Relaxed structures from a DFT study of RuCpEt(CO)2 adsorbed on hydroxylated anatase TiO2(001), with 4.7 terminal OH per nm²

They can include metastable forms and reference structures, such as a clean host or a free molecule. Learned potentials proposed many of the starting structures, and made any amorphous part.

A slab (C9H22O80RuTi36), relaxed in r2SCAN+rVV10 with the first 63 atoms held:
148
Lattice="11.3252 0 0 0 11.3252 0 0 0 33" pbc="T T F"
H 8.209 0.358 5
H 1.219 0.565 5.51
H 5.074 3.08 5.616
O 7.602 0.597 5.709
H 11.316 2.146 5.725
O 0.296 0.587 5.818
O 3.492 0.589 5.821
H 3.692 1.567 5.768
H 7.426 2.144 5.76
O 11.254 3.138 5.788
O 4.137 3.077 5.883
O 7.269 3.125 5.881
O 0.017 5.879 6.621
O 3.733 5.895 6.627
O 7.56 5.909 6.598
O 11.28 9.149 6.622
O 3.805 9.166 6.598
O 7.571 9.197 6.658
Ti 11.31 4.165 7.205
Ti 3.755 10.856 7.22
Ti 7.536 10.867 7.233
Ti 3.772 4.221 7.28
Ti 7.527 4.213 7.252
Ti 11.322 10.812 7.269
Ti -0.001 7.499 7.414
Ti 3.772 7.538 7.405
Ti 7.549 7.511 7.417
O 9.453 11.131 7.65
O 5.666 11.151 7.643
O 1.909 3.917 7.657
O 9.411 4.004 7.693
O 5.644 4.198 7.778
O 5.663 7.532 7.775
O 9.434 7.519 7.785
O 1.884 7.566 7.78
O 1.871 10.9 7.752
O 3.765 3.738 9.233
O 7.541 3.722 9.218
O 11.323 3.737 9.187
O 7.551 11.246 9.197
O 11.315 11.25 9.237
O 3.781 11.277 9.204
O 3.774 7.502 9.328
O 7.546 7.479 9.333
O 11.324 7.494 9.337
Ti 1.874 3.714 9.639
Ti 9.431 3.734 9.633
Ti 5.655 11.305 9.639
Ti 9.438 11.298 9.65
Ti 5.659 3.75 9.663
Ti 1.887 7.501 9.727
Ti 5.658 7.518 9.728
Ti 9.437 7.51 9.728
Ti 1.89 11.271 9.658
O 1.877 1.839 10.058
O 5.665 1.846 10.059
O 9.434 1.844 10.06
O 1.883 5.615 10.093
O 5.657 5.631 10.125
O 9.435 5.617 10.103
O 1.894 9.389 10.119
O 5.66 9.404 10.093
O 9.427 9.398 10.096
O 5.647 11.286 11.604
O 9.436 11.295 11.639
O 1.87 3.723 11.672
O 5.658 3.722 11.693
O 9.441 3.725 11.677
O 1.887 7.512 11.671
O 5.66 7.517 11.7
O 9.428 7.507 11.687
O 1.887 11.293 11.658
Ti 1.887 9.414 12.04
Ti 5.655 9.409 12.03
Ti 9.428 9.414 12.03
Ti 5.651 1.827 12.081
Ti 1.884 1.862 12.105
Ti 9.435 1.866 12.097
Ti 1.881 5.613 12.096
Ti 5.666 5.586 12.124
Ti 9.434 5.6 12.125
O 3.77 9.414 12.44
O 7.543 9.413 12.427
O 11.321 9.387 12.425
O 3.759 1.843 12.533
O 7.552 1.83 12.503
O 11.32 1.805 12.544
O -0.001 5.602 12.543
O 3.775 5.62 12.53
O 7.542 5.61 12.57
O 5.665 1.423 13.967
O 1.895 6.032 13.997
O 1.88 9.404 13.995
O 9.432 9.402 13.976
O 5.659 9.472 13.981
O 1.881 1.72 14.097
O 9.419 1.725 14.085
O 5.631 5.776 14.114
O 9.453 5.855 14.071
Ti 7.54 9.409 14.347
Ti 11.318 9.397 14.338
Ti 3.774 9.43 14.362
Ti 0.006 1.433 14.519
Ti 3.79 1.418 14.512
Ti 7.547 1.414 14.468
Ti 0.011 6.082 14.513
Ti 3.771 6.098 14.484
Ti 7.556 6.044 14.551
O 3.817 7.775 15.126
O 7.53 7.757 15.109
O 7.615 11.073 15.09
O 11.299 11.083 15.088
O 11.296 7.785 15.158
O 3.723 11.06 15.161
O 4.101 2.5 15.889
O 7.142 2.534 15.871
O 0.234 5.01 15.903
O 3.424 4.973 15.909
O 11.269 2.47 16.042
H 3.869 3.472 15.966
H 0.081 4.028 16.028
O 7.603 5.073 16.02
H 6.191 2.539 16.099
H 7.518 4.083 16.071
H 2.489 4.968 16.177
H 10.677 2.136 16.733
H 6.375 9.295 16.768
H 9.514 7.868 16.904
H 6.056 10.936 17.32
O 9.316 0.773 17.431
C 6.204 9.911 17.657
H 7.131 7.047 17.796
H 4.088 9.461 17.753
C 9.162 7.937 17.921
C 8.784 11.189 17.913
C 7.91 7.48 18.403
C 4.976 9.407 18.395
H 5.08 8.366 18.711
Ru 8.039 9.748 18.784
C 9.902 8.442 19.04
H 10.899 8.853 19.003
H 4.765 10.002 19.285
C 7.854 7.714 19.801
C 7.275 10.908 20.006
C 9.1 8.306 20.195
H 7.036 7.461 20.457
O 6.812 0.297 20.781
H 9.374 8.594 21.198

A slab (C9H22O80RuTi36), relaxed in r2SCAN+rVV10 with the first 63 atoms held:
148
Lattice="11.3252 0 0 0 11.3252 0 0 0 33" pbc="T T F"
H 8.209 0.358 5
H 1.219 0.565 5.51
H 5.074 3.08 5.616
O 7.602 0.597 5.709
H 11.316 2.146 5.725
O 0.296 0.587 5.818
O 3.492 0.589 5.821
H 3.692 1.567 5.768
H 7.426 2.144 5.76
O 11.254 3.138 5.788
O 4.137 3.077 5.883
O 7.269 3.125 5.881
O 0.017 5.879 6.621
O 3.733 5.895 6.627
O 7.56 5.909 6.598
O 11.28 9.149 6.622
O 3.805 9.166 6.598
O 7.571 9.197 6.658
Ti 11.31 4.165 7.205
Ti 3.755 10.856 7.22
Ti 7.536 10.867 7.233
Ti 3.772 4.221 7.28
Ti 7.527 4.213 7.252
Ti 11.322 10.812 7.269
Ti -0.001 7.499 7.414
Ti 3.772 7.538 7.405
Ti 7.549 7.511 7.417
O 9.453 11.131 7.65
O 5.666 11.151 7.643
O 1.909 3.917 7.657
O 9.411 4.004 7.693
O 5.644 4.198 7.778
O 5.663 7.532 7.775
O 9.434 7.519 7.785
O 1.884 7.566 7.78
O 1.871 10.9 7.752
O 3.765 3.738 9.233
O 7.541 3.722 9.218
O 11.323 3.737 9.187
O 7.551 11.246 9.197
O 11.315 11.25 9.237
O 3.781 11.277 9.204
O 3.774 7.502 9.328
O 7.546 7.479 9.333
O 11.324 7.494 9.337
Ti 1.874 3.714 9.639
Ti 9.431 3.734 9.633
Ti 5.655 11.305 9.639
Ti 9.438 11.298 9.65
Ti 5.659 3.75 9.663
Ti 1.887 7.501 9.727
Ti 5.658 7.518 9.728
Ti 9.437 7.51 9.728
Ti 1.89 11.271 9.658
O 1.877 1.839 10.058
O 5.665 1.846 10.059
O 9.434 1.844 10.06
O 1.883 5.615 10.093
O 5.657 5.631 10.125
O 9.435 5.617 10.103
O 1.894 9.389 10.119
O 5.66 9.404 10.093
O 9.427 9.398 10.096
O 5.643 11.286 11.604
O 9.442 11.296 11.636
O 1.877 3.722 11.669
O 5.667 3.722 11.693
O 9.424 3.724 11.678
O 1.884 7.51 11.675
O 5.658 7.518 11.7
O 9.428 7.509 11.688
O 1.883 11.295 11.658
Ti 1.883 9.413 12.04
Ti 5.65 9.409 12.034
Ti 9.43 9.414 12.03
Ti 5.655 1.827 12.081
Ti 1.888 1.861 12.104
Ti 9.43 1.863 12.096
Ti 1.881 5.609 12.096
Ti 5.667 5.587 12.123
Ti 9.429 5.599 12.124
O 3.766 9.417 12.442
O 7.542 9.42 12.422
O 11.319 9.39 12.433
O 3.765 1.844 12.532
O 7.551 1.811 12.508
O 11.317 1.821 12.542
O 3.779 5.623 12.529
O 11.321 5.595 12.532
O 7.538 5.626 12.572
O 5.67 1.425 13.973
O 1.894 5.988 14.002
O 1.876 9.41 13.991
O 9.431 9.424 13.976
O 5.656 9.463 13.984
O 1.885 1.725 14.092
O 9.412 1.701 14.087
O 5.635 5.768 14.121
O 9.447 5.846 14.067
Ti 7.543 9.409 14.34
Ti 11.318 9.403 14.348
Ti 3.762 9.429 14.364
Ti 0.008 1.448 14.507
Ti 3.792 1.421 14.513
Ti 7.544 1.386 14.479
Ti 0.009 6.072 14.501
Ti 3.775 6.088 14.485
Ti 7.555 6.054 14.559
O 3.811 7.764 15.11
O 7.529 7.772 15.126
O 11.286 7.767 15.116
O 7.585 11.047 15.146
O 11.3 11.104 15.075
O 3.734 11.064 15.154
O 4.097 2.499 15.894
O 7.177 2.53 15.87
O 0.198 5.049 15.943
O 3.438 4.974 15.925
O 11.273 2.501 16.023
H 3.872 3.473 15.971
H 0.071 4.061 16.039
O 7.626 5.076 16.02
H 6.231 2.535 16.116
H 7.55 4.085 16.064
H 2.505 4.979 16.2
H 10.689 2.164 16.721
O 1.64 9.425 17.104
H 9.961 6.676 17.298
H 7.8 8.243 17.495
O 9.585 0.717 17.563
C 0.643 9.406 17.686
C 9.885 10.993 17.949
C 9.649 7.224 18.174
C 8.513 8.055 18.281
Ru 10.38 9.355 18.628
C 10.319 7.223 19.44
C 8.469 8.58 19.614
H 11.212 6.668 19.684
H 0.448 0.082 19.773
H 7.713 9.236 20.015
H 2.013 9.481 20.114
C 0.075 10.464 20.176
C 9.574 8.046 20.324
C 1.214 9.697 20.825
H 10.624 10.712 20.904
H 0.89 8.743 21.245
H 9.829 8.265 21.349
H 1.655 10.279 21.643

A slab (C9H22O80RuTi36), relaxed in r2SCAN+rVV10 with the first 63 atoms held:
148
Lattice="11.3252 0 0 0 11.3252 0 0 0 33" pbc="T T F"
H 8.209 0.358 5
H 1.219 0.565 5.51
H 5.074 3.08 5.616
O 7.602 0.597 5.709
H 11.316 2.146 5.725
O 0.296 0.587 5.818
O 3.492 0.589 5.821
H 3.692 1.567 5.768
H 7.426 2.144 5.76
O 11.254 3.138 5.788
O 4.137 3.077 5.883
O 7.269 3.125 5.881
O 0.017 5.879 6.621
O 3.733 5.895 6.627
O 7.56 5.909 6.598
O 11.28 9.149 6.622
O 3.805 9.166 6.598
O 7.571 9.197 6.658
Ti 11.31 4.165 7.205
Ti 3.755 10.856 7.22
Ti 7.536 10.867 7.233
Ti 3.772 4.221 7.28
Ti 7.527 4.213 7.252
Ti 11.322 10.812 7.269
Ti -0.001 7.499 7.414
Ti 3.772 7.538 7.405
Ti 7.549 7.511 7.417
O 9.453 11.131 7.65
O 5.666 11.151 7.643
O 1.909 3.917 7.657
O 9.411 4.004 7.693
O 5.644 4.198 7.778
O 5.663 7.532 7.775
O 9.434 7.519 7.785
O 1.884 7.566 7.78
O 1.871 10.9 7.752
O 3.765 3.738 9.233
O 7.541 3.722 9.218
O 11.323 3.737 9.187
O 7.551 11.246 9.197
O 11.315 11.25 9.237
O 3.781 11.277 9.204
O 3.774 7.502 9.328
O 7.546 7.479 9.333
O 11.324 7.494 9.337
Ti 1.874 3.714 9.639
Ti 9.431 3.734 9.633
Ti 5.655 11.305 9.639
Ti 9.438 11.298 9.65
Ti 5.659 3.75 9.663
Ti 1.887 7.501 9.727
Ti 5.658 7.518 9.728
Ti 9.437 7.51 9.728
Ti 1.89 11.271 9.658
O 1.877 1.839 10.058
O 5.665 1.846 10.059
O 9.434 1.844 10.06
O 1.883 5.615 10.093
O 5.657 5.631 10.125
O 9.435 5.617 10.103
O 1.894 9.389 10.119
O 5.66 9.404 10.093
O 9.427 9.398 10.096
O 5.641 11.287 11.605
O 9.445 11.295 11.637
O 1.876 3.723 11.67
O 5.666 3.722 11.693
O 9.425 3.725 11.678
O 1.883 7.51 11.674
O 5.658 7.518 11.7
O 9.427 7.509 11.688
O 1.883 11.294 11.657
Ti 1.886 9.413 12.038
Ti 5.648 9.409 12.032
Ti 9.431 9.414 12.03
Ti 5.656 1.828 12.082
Ti 1.889 1.861 12.107
Ti 9.43 1.864 12.095
Ti 1.878 5.609 12.098
Ti 5.664 5.587 12.123
Ti 9.43 5.6 12.125
O 3.767 9.414 12.442
O 7.542 9.422 12.419
O 11.321 9.386 12.431
O 3.768 1.845 12.532
O 7.552 1.809 12.507
O 11.316 1.824 12.544
O 3.775 5.623 12.529
O 11.319 5.595 12.54
O 7.537 5.62 12.572
O 5.674 1.436 13.979
O 1.89 5.991 14.005
O 1.878 9.412 13.99
O 9.433 9.419 13.979
O 5.655 9.473 13.981
O 1.887 1.714 14.085
O 9.41 1.698 14.085
O 5.631 5.764 14.117
O 9.446 5.859 14.067
Ti 7.538 9.406 14.335
Ti 11.324 9.401 14.342
Ti 3.762 9.43 14.367
Ti 0.004 1.445 14.508
Ti 3.791 1.423 14.515
Ti 7.545 1.381 14.481
Ti 0.005 6.073 14.512
Ti 3.772 6.087 14.486
Ti 7.549 6.047 14.554
O 3.815 7.764 15.107
O 7.519 7.77 15.109
O 11.292 7.775 15.129
O 11.304 11.102 15.072
O 7.594 11.044 15.154
O 3.74 11.066 15.153
O 4.082 2.494 15.902
O 7.206 2.504 15.898
O 0.189 5.038 15.941
O 3.441 4.973 15.925
O 11.276 2.481 16.033
H 3.869 3.47 15.977
O 7.625 5.061 16.007
H 0.051 4.056 16.059
H 7.567 4.071 16.064
H 6.266 2.509 16.16
H 2.513 4.982 16.214
H 9.338 7.896 16.73
H 10.945 2.039 16.831
O 1.768 9.473 17.121
H 9.811 0.106 17.188
C 9.296 8.075 17.791
C 0.837 9.53 17.802
H 7.815 9.728 17.969
H 11.187 0.755 18.102
C 10.229 0.232 18.191
C 8.475 9.022 18.451
H 10.735 6.563 18.593
H 9.068 2.007 18.676
C 10.032 7.358 18.788
Ru 10.663 9.557 18.881
C 9.281 1.012 19.087
H 8.318 0.509 19.197
C 8.706 8.92 19.849
H 9.692 1.153 20.089
C 9.669 7.876 20.052
C 0.307 10.345 20.247
H 8.219 9.495 20.621
H 10.049 7.547 21.006
O 0.901 10.827 21.107

A slab (C9H22O80RuTi36), relaxed in r2SCAN+rVV10 with the first 63 atoms held:
148
Lattice="11.3252 0 0 0 11.3252 0 0 0 33" pbc="T T F"
H 8.209 0.358 5
H 1.219 0.565 5.51
H 5.074 3.08 5.616
O 7.602 0.597 5.709
H 11.316 2.146 5.725
O 0.296 0.587 5.818
O 3.492 0.589 5.821
H 3.692 1.567 5.768
H 7.426 2.144 5.76
O 11.254 3.138 5.788
O 4.137 3.077 5.883
O 7.269 3.125 5.881
O 0.017 5.879 6.621
O 3.733 5.895 6.627
O 7.56 5.909 6.598
O 11.28 9.149 6.622
O 3.805 9.166 6.598
O 7.571 9.197 6.658
Ti 11.31 4.165 7.205
Ti 3.755 10.856 7.22
Ti 7.536 10.867 7.233
Ti 3.772 4.221 7.28
Ti 7.527 4.213 7.252
Ti 11.322 10.812 7.269
Ti -0.001 7.499 7.414
Ti 3.772 7.538 7.405
Ti 7.549 7.511 7.417
O 9.453 11.131 7.65
O 5.666 11.151 7.643
O 1.909 3.917 7.657
O 9.411 4.004 7.693
O 5.644 4.198 7.778
O 5.663 7.532 7.775
O 9.434 7.519 7.785
O 1.884 7.566 7.78
O 1.871 10.9 7.752
O 3.765 3.738 9.233
O 7.541 3.722 9.218
O 11.323 3.737 9.187
O 7.551 11.246 9.197
O 11.315 11.25 9.237
O 3.781 11.277 9.204
O 3.774 7.502 9.328
O 7.546 7.479 9.333
O 11.324 7.494 9.337
Ti 1.874 3.714 9.639
Ti 9.431 3.734 9.633
Ti 5.655 11.305 9.639
Ti 9.438 11.298 9.65
Ti 5.659 3.75 9.663
Ti 1.887 7.501 9.727
Ti 5.658 7.518 9.728
Ti 9.437 7.51 9.728
Ti 1.89 11.271 9.658
O 1.877 1.839 10.058
O 5.665 1.846 10.059
O 9.434 1.844 10.06
O 1.883 5.615 10.093
O 5.657 5.631 10.125
O 9.435 5.617 10.103
O 1.894 9.389 10.119
O 5.66 9.404 10.093
O 9.427 9.398 10.096
O 5.652 11.286 11.606
O 9.439 11.297 11.638
O 1.878 3.721 11.672
O 5.665 3.723 11.694
O 9.421 3.726 11.677
O 1.886 7.51 11.675
O 5.658 7.518 11.698
O 9.427 7.51 11.687
O 1.881 11.292 11.655
Ti 1.885 9.411 12.041
Ti 5.659 9.409 12.032
Ti 9.429 9.416 12.028
Ti 5.655 1.828 12.082
Ti 1.886 1.856 12.108
Ti 9.429 1.867 12.094
Ti 1.881 5.606 12.096
Ti 5.666 5.588 12.124
Ti 9.425 5.601 12.123
O 3.771 9.421 12.436
O 7.545 9.414 12.428
O 11.321 9.39 12.43
O 3.767 1.841 12.528
O 7.551 1.815 12.513
O 11.311 1.825 12.542
O 3.778 5.623 12.533
O 11.32 5.594 12.531
O 7.535 5.622 12.574
O 5.666 1.428 13.977
O 1.893 5.993 14.002
O 1.879 9.406 13.995
O 9.435 9.431 13.974
O 5.66 9.455 13.985
O 1.887 1.68 14.074
O 9.413 1.719 14.093
O 5.63 5.789 14.122
O 9.445 5.861 14.061
Ti 11.316 9.405 14.343
Ti 3.773 9.429 14.355
Ti 7.548 9.407 14.352
Ti 3.783 1.409 14.51
Ti 7.539 1.393 14.484
Ti 11.313 1.44 14.51
Ti 0.003 6.072 14.496
Ti 3.772 6.095 14.488
Ti 7.555 6.056 14.563
O 3.788 7.774 15.129
O 7.538 7.774 15.129
O 11.305 7.773 15.123
O 0.007 11.098 15.085
O 7.586 11.056 15.142
O 3.731 11.049 15.167
O 4.054 2.495 15.886
O 7.175 2.52 15.889
O 0.182 5.029 15.916
O 3.439 4.985 15.93
O -0.001 2.481 16.027
H 3.85 3.473 15.966
H 0.063 4.042 16.033
O 7.623 5.065 16.01
H 7.554 4.075 16.065
H 6.236 2.519 16.152
H 2.509 4.995 16.215
H 0.429 2.066 16.794
H 9.988 9.215 16.769
H 1.795 7.895 16.972
H 9.567 10.785 17.445
H 7.623 9.235 17.61
H 10.731 6.9 17.665
C 9.729 9.736 17.695
O 1.287 0.753 17.867
C 1.396 7.844 17.973
C 0.839 11.078 18.248
C 0.142 7.296 18.346
C 8.473 9.131 18.296
H 8.584 8.064 18.501
Ru 0.159 9.519 18.938
C 2.062 8.264 19.171
H 3.04 8.716 19.224
H 8.191 9.621 19.23
C 0.012 7.391 19.754
C 10.594 10.51 20.221
H 10.499 7.048 20.339
C 1.213 7.987 20.265
O 10.052 11.117 21.036
H 1.429 8.189 21.303
